Relaxed crystal structures

Al4C2SeS (I-4), relaxed in rev-vdW-DF2:
{"group": "I-4", "cell": {"a": 5.122, "c": 9.751}, "sites": [["Al", "8g", 0.1683, 0.2445, 0.1275], ["C", "2a", 0, 0, 0], ["C", "2c", 0, 0.5, 0.25], ["Se", "2b", 0, 0, 0.5], ["S", "2d", 0, 0.5, 0.75]]}

Al4C2SeS (P3m1), relaxed in rev-vdW-DF2:
{"group": "P3m1", "cell": {"a": 3.538, "c": 11.896}, "sites": [["S", "1c", "2/3", "1/3", 0], ["Al", "1b", "1/3", "2/3", 0.0908], ["C", "1b", "1/3", "2/3", 0.2531], ["Al", "1c", "2/3", "1/3", 0.2803], ["Al", "1b", "1/3", "2/3", 0.4312], ["C", "1c", "2/3", "1/3", 0.4579], ["Al", "1c", "2/3", "1/3", 0.6204], ["Se", "1b", "1/3", "2/3", 0.7267]]}

Bi2O2(C4O4) (C2/m), relaxed in rev-vdW-DF2:
{"group": "C2/m", "cell": {"a": 9.815, "b": 7.958, "c": 4.349, "beta": 96.66}, "sites": [["Bi", "4i", 0.1445, 0, 0.2985], ["C", "8j", 0.0568, 0.4074, 0.1267], ["O", "4i", 0.0749, 0, 0.7696], ["O", "8j", 0.1318, 0.3063, 0.2918]]}

Bi2O2(C4O4) (C2/m), relaxed in rev-vdW-DF2:
{"group": "C2/m", "cell": {"a": 5.805, "b": 5.912, "c": 9.185, "beta": 96.47}, "sites": [["Bi", "4i", 0.2612, 0, 0.1309], ["O", "4g", 0, 0.24, 0], ["C", "8j", 1.0288, 0.1232, 0.424], ["O", "8j", 1.0708, 0.2529, 0.3215]]}

K2PtC2 (P-3m1), relaxed in rev-vdW-DF2:
{"group": "P-3m1", "cell": {"a": 5.102, "c": 5.221}, "sites": [["K", "2d", "1/3", "2/3", 0.2782], ["Pt", "1a", 0, 0, 0], ["C", "2c", 0, 0, 0.3782]]}

Y2O2(CN2) (P-3m1), relaxed in rev-vdW-DF2:
{"group": "P-3m1", "cell": {"a": 3.701, "c": 8.188}, "sites": [["Y", "2d", "1/3", "2/3", 0.322], ["C", "1a", 0, 0, 0], ["O", "2d", "1/3", "2/3", 0.6032], ["N", "2c", 0, 0, 0.1507]]}

LiC2O2 (C2/m), relaxed in rev-vdW-DF2:
{"group": "C2/m", "cell": {"a": 7.106, "b": 9.584, "c": 3.297, "beta": 100.36}, "sites": [["Li", "4g", 0, 0.1462, 0], ["C", "4h", 0, 0.3915, 0.5], ["C", "4i", 0.3608, 0, 0.3321], ["O", "4h", 0, 0.2598, 0.5], ["O", "4i", 0.1931, 0, 0.1306]]}

Bi2O2(C4O4) (P-1), no spin, relaxed in rev-vdW-DF2:
{"group": "P-1", "cell": {"a": 4.106, "b": 4.177, "c": 9.192, "alpha": 95.01, "beta": 94.04, "gamma": 91.02}, "sites": [["Bi", "2i", 0.2612, 0.2608, 0.131], ["O", "2i", 0.7581, 0.2383, 0.0008], ["C", "2i", 0.9029, 0.1546, 0.427], ["C", "2i", 0.1488, 0.9075, 0.4212], ["O", "2i", 0.8111, 0.3295, 0.3279], ["O", "2i", 0.3166, 0.8225, 0.3154]]}
